Relaxed structures: V2Se3

Films of V2Se3 were cut with (001), (010), (100) or (110) faces. Each has the bulk's composition, and bare surfaces. The in-plane lattice was held at the bulk's, and all atoms relaxed.

V2Se3 (P-1), spin-polarized, not the ground state, relaxed in PBEsol:
{"group": "P-1", "cell": {"a": 6.73, "b": 6.878, "c": 8.323, "alpha": 92.94, "beta": 107.84, "gamma": 104.47}, "sites": [["Se", "2i", 0.0278, 0.2527, 0.3201], ["Se", "2i", 0.0709, 0.7667, 0.2934], ["Se", "2i", 0.2539, 0.5653, 0.0355], ["Se", "2i", 0.3081, 0.0688, 0.0169], ["Se", "2i", 0.363, 0.6012, 0.6471], ["Se", "2i", 0.4129, 0.1076, 0.6274], ["V", "2i", 0.0135, 0.2073, 0.0248], ["V", "2i", 0.3156, 0.1147, 0.3087], ["V", "2i", 0.3381, 0.5371, 0.3512], ["V", "2i", 0.3388, 0.3394, 0.8343]]}

The (001) surface of V2Se3 (P-1), 7.8 Å film, spin-polarized, not the ground state, relaxed in r2SCAN:
20
Lattice="6.8645 0.0059 0 -1.7475 6.9617 0 0 0 18.848" pbc="T T F"
Se 5.878 0.048 6.216
Se 5.266 3.745 6.291
Se 1.841 2.717 6.725
V 3.088 4.807 6.879
V 4.083 1.706 6.976
Se 1.058 6.341 7.002
V -1.256 5.732 7.859
V 2.182 2.847 9.201
Se 3.466 5.105 9.286
Se 4.385 1.586 9.354
Se 0.815 0.713 9.494
Se -0.014 4.155 9.562
V 1.269 6.414 9.647
V 4.708 3.528 10.989
Se 2.393 2.92 11.846
V 1.117 0.593 11.872
V 0.364 4.453 11.969
Se 1.61 6.543 12.123
Se 6.186 2.257 12.632
Se 5.05 5.522 12.557

The (001) surface of V2Se3 (P-1), 7.8 Å film, spin-polarized, not the ground state, relaxed in PBEsol:
20
Lattice="6.7304 0.0001 0 -1.719 6.6598 0 0 0 18.848" pbc="T T F"
Se 5.576 0.049 6.348
Se 4.909 3.502 6.406
Se 1.579 2.579 6.949
Se 0.903 6 6.884
V 3.736 1.578 7.219
V 2.861 4.559 7.239
V -1.315 5.504 7.824
Se 0.834 0.69 9.404
Se 4.262 1.504 9.444
V 2.141 2.903 9.394
Se -0.146 3.876 9.376
Se 3.523 4.979 9.472
V 1.236 5.952 9.454
V 4.692 3.35 11.024
V 1.36 0.616 11.629
V 0.516 4.296 11.609
Se 1.797 6.276 11.9
Se 2.474 2.855 11.964
Se 5.198 5.352 12.442
Se -0.481 2.145 12.5

The (010) surface of V2Se3 (P-1), 13.2 Å film, spin-polarized, not the ground state, relaxed in r2SCAN:
40
Lattice="8.6363 0.2017 0 -1.9829 6.573 0 0 0 25.2828" pbc="T T F"
Se 7.094 5.166 6.007
Se 2.514 4.31 6.284
V 4.811 4.933 6.762
Se 2.557 0.994 7.011
V 0.233 0.362 7.465
Se 6.397 0.582 7.469
V 0.64 5.165 7.803
Se 0.038 2.76 8.588
V 2.625 3.055 8.618
Se 5.135 3.482 8.587
Se -1.22 5.927 9.622
V 4.809 5.859 9.587
Se 2.311 5.355 9.724
V 6.896 3.71 10.416
Se 3.044 1.838 10.737
V 0.611 1.647 10.88
Se 6.713 1.311 11.104
V 2.484 3.995 11.81
Se 5.012 4.652 11.868
Se 0.047 3.698 12.194
Se 0.775 0.286 13.089
Se 2.464 6.106 13.415
V 6.975 0.191 13.473
Se 2.746 2.875 14.179
V 0.212 2.336 14.403
Se 6.414 2.347 14.546
V 2.563 0.476 14.866
Se 5.165 5.404 15.559
Se 0.06 4.63 15.661
V 2.667 4.9 15.696
Se 4.324 0.704 16.695
V 6.834 1.13 16.664
Se 0.785 1.224 16.695
V 6.836 5.594 17.48
V 0.59 3.622 17.817
Se 3.062 3.604 17.814
Se 6.902 3.192 18.272
V 2.665 5.826 18.521
Se 4.962 6.448 18.999
Se 0.382 5.592 19.276

The (010) surface of V2Se3 (P-1), 13.2 Å film, spin-polarized, not the ground state, relaxed in PBEsol:
40
Lattice="8.323 -0.0005 0 -2.061 6.4071 0 0 0 25.2828" pbc="T T F"
Se 6.652 4.82 6.37
Se 2.167 4.211 6.603
V 4.421 4.651 7.219
Se 2.316 1.024 7.32
Se 6.001 0.439 7.803
V 0.051 0.29 7.869
V 0.298 5.035 7.974
Se -0.113 2.655 8.732
Se 4.817 3.015 8.824
V 2.377 3.103 8.97
V 4.375 5.288 9.671
Se 1.905 5.334 9.848
Se -1.388 5.72 9.882
V 6.519 3.338 10.588
V 0.549 1.685 10.911
Se 2.918 1.681 10.877
Se 6.447 0.955 11.209
V 2.334 3.839 11.668
Se 4.724 4.29 12.012
Se -0.033 3.626 12.265
Se 0.736 0.211 13.018
Se 2.241 5.954 13.271
V 4.631 6.405 13.614
Se 2.578 2.882 14.074
V 0.154 2.152 14.372
Se 6.108 2.156 14.406
V 2.507 0.498 14.695
Se 0.03 4.525 15.401
Se 5.06 4.91 15.435
V 2.59 4.956 15.612
V 6.648 0.734 16.312
Se 4.209 0.822 16.459
Se 0.816 1.182 16.551
V -1.656 5.21 17.308
V 0.652 3.547 17.414
Se 3.025 3.398 17.48
Se 6.71 2.812 17.963
V 2.544 5.593 18.064
Se 4.798 6.033 18.68
Se 0.313 5.424 18.913

The (100) surface of V2Se3 (P-1), 12.3 Å film, spin-polarized, not the ground state, relaxed in r2SCAN:
40
Lattice="7.1775 0.1343 0 -0.2817 8.6332 0 0 0 25.1389" pbc="T T F"
Se 5.295 6.449 6.347
Se 1.667 6.63 6.275
V 5.462 0.123 6.605
Se 0.128 0.96 7.6
Se 3.597 0.903 7.823
V 3.306 6.834 7.98
V 0.038 6.894 8.035
V 5.498 2.662 8.48
Se 3.549 4.333 8.598
Se -0.065 4.413 8.83
Se 5.221 7.177 9.825
Se 1.7 7.019 9.933
V 3.722 0.199 10.394
V 1.955 4.476 10.54
V 5.129 4.734 10.534
Se 1.803 1.963 10.699
Se 5.413 2.088 10.87
Se -0.05 4.611 12.203
Se 3.501 4.978 12.358
V 3.391 2.491 12.496
V 0.205 2.044 12.643
Se -0.188 8.189 12.781
Se 3.363 8.557 12.936
Se 5.36 2.581 14.269
Se 1.793 2.572 14.44
V 1.64 0.058 14.599
V 5.362 8.568 14.605
V -0.126 4.336 14.745
Se 1.614 6.149 15.206
Se 5.27 6.125 15.314
Se 3.661 0.122 16.309
Se 0.046 0.202 16.541
V 5.274 2.007 16.659
V 3.275 6.274 17.104
V 0.007 6.334 17.159
Se -0.001 3.631 17.316
Se 3.467 3.575 17.539
V 5.311 4.546 18.534
Se 5.196 6.854 18.792
Se 1.647 6.538 18.864

The (100) surface of V2Se3 (P-1), 12.3 Å film, spin-polarized, not the ground state, relaxed in PBEsol (doubtful):
40
Lattice="6.8781 -0.0002 0 -0.4256 8.3121 0 0 0 25.1389" pbc="T T F"
Se 4.926 5.579 6.454
Se 1.426 6.168 6.836
V 4.86 7.829 6.917
Se 3.397 0.521 7.927
Se 0.104 0.693 7.985
V 3.406 6.276 8.33
V 6.38 6.458 8.256
Se 3.223 3.773 8.626
V 5.111 2.111 8.701
Se 6.653 4.013 8.962
Se 1.474 6.52 10.012
Se 4.918 6.725 10.268
V 3.508 0.06 10.444
V 4.604 4.322 10.533
Se 1.614 1.645 10.646
V 1.791 4.056 10.634
Se 5.148 1.883 11.053
Se -0.172 4.444 12.155
Se 3.205 4.757 12.429
V 3.041 2.318 12.479
V 0.324 1.98 12.66
Se -0.265 7.854 12.71
Se 3.111 8.167 12.984
Se 5.095 2.415 14.086
V 1.573 0.243 14.505
Se 1.751 2.654 14.492
V 5.213 8.289 14.606
V -0.143 4.239 14.695
Se 4.9 5.885 14.871
Se 1.465 6.091 15.127
Se 3.589 0.286 16.177
V 5.132 2.187 16.438
Se 0.141 0.526 16.512
V 6.412 6.335 16.809
V 3.437 6.153 16.883
Se 3.26 3.606 17.154
Se -0.032 3.778 17.212
V 4.957 4.782 18.222
Se 1.513 6.443 18.303
Se 4.892 7.031 18.685

The (110) surface of V2Se3 (P-1), 8.0 Å film, spin-polarized, not the ground state, relaxed in r2SCAN (doubtful):
40
Lattice="8.6363 0.0182 0 -1.7501 10.9302 0 0 0 20.7918" pbc="T T F"
Se 2.359 9.425 6.083
Se 2.679 5.04 6.197
Se -0.271 6.864 6.823
V 2.055 7.148 6.86
V 2.602 0.187 7.18
Se 6.73 4.056 7.341
Se 0.717 1.875 7.399
V 0.549 4.511 7.418
V 6.82 1.638 8.028
Se 5.456 10.156 7.999
Se 4.333 1.516 8.293
V 3.028 9.932 8.644
Se 2.979 7.4 9.039
Se 0.323 9.654 9.069
V 0.341 7.009 9.2
V 0.189 0.378 9.608
Se 6.529 7.03 9.685
Se 0.897 4.646 9.79
V 7.027 4.599 9.806
Se 7.041 2.077 10.414
Se 4.476 4.305 10.378
Se 1.985 1.718 11.002
V 4.49 1.783 10.986
Se 3.239 10.281 11.107
V 2.692 5.985 11.184
V 0.79 10.284 11.592
Se 0.808 7.639 11.723
Se 6.789 9.912 11.753
V 6.739 7.38 12.148
Se 7.184 4.865 12.499
V 4.697 4.744 12.763
Se 4.311 7.156 12.793
V 2.332 1.852 13.373
Se 2.164 4.488 13.393
Se 4.788 2.326 13.451
V 0.28 6.177 13.612
V -0.924 10.146 13.932
Se 1.402 10.429 13.969
Se 0.202 1.323 14.594
Se -1.228 7.869 14.708

The (110) surface of V2Se3 (P-1), 8.0 Å film, spin-polarized, not the ground state, relaxed in PBEsol:
40
Lattice="8.323 -0.0002 0 -1.7092 10.6218 0 0 0 20.7918" pbc="T T F"
Se 2.092 9.261 6.278
Se 2.521 4.798 6.674
Se -0.46 6.721 6.924
V 1.843 6.979 7.104
V 2.25 0.197 7.342
Se 0.461 1.904 7.555
Se 6.313 3.974 7.612
V 0.362 4.592 7.716
Se 3.994 1.614 8.226
Se 5.133 9.894 8.162
V 6.385 1.621 8.428
V 2.783 9.903 8.816
Se 0.271 9.301 9.139
V 0.39 6.696 9.228
Se 2.904 7.313 9.187
V 0.252 0.359 9.623
Se 6.218 6.827 9.603
Se 0.83 4.441 9.998
Se 4.197 4.23 10.108
V 6.666 4.522 10.147
V 4.42 1.654 10.645
Se 6.89 1.945 10.684
Se 1.933 1.735 10.794
V 2.511 5.817 11.169
Se 3.159 9.971 11.188
Se 6.473 9.484 11.605
V 0.664 10.101 11.564
Se 0.784 7.496 11.652
V 6.595 6.894 11.976
V 4.701 4.554 12.364
Se 7.092 4.561 12.565
Se 4.244 6.904 12.63
V 2.401 1.584 13.076
Se 4.773 2.202 13.179
Se 2.302 4.271 13.237
V 0.513 5.978 13.45
V -0.789 9.819 13.688
Se 1.515 10.076 13.868
Se 0.243 1.378 14.118
Se -1.037 7.536 14.513
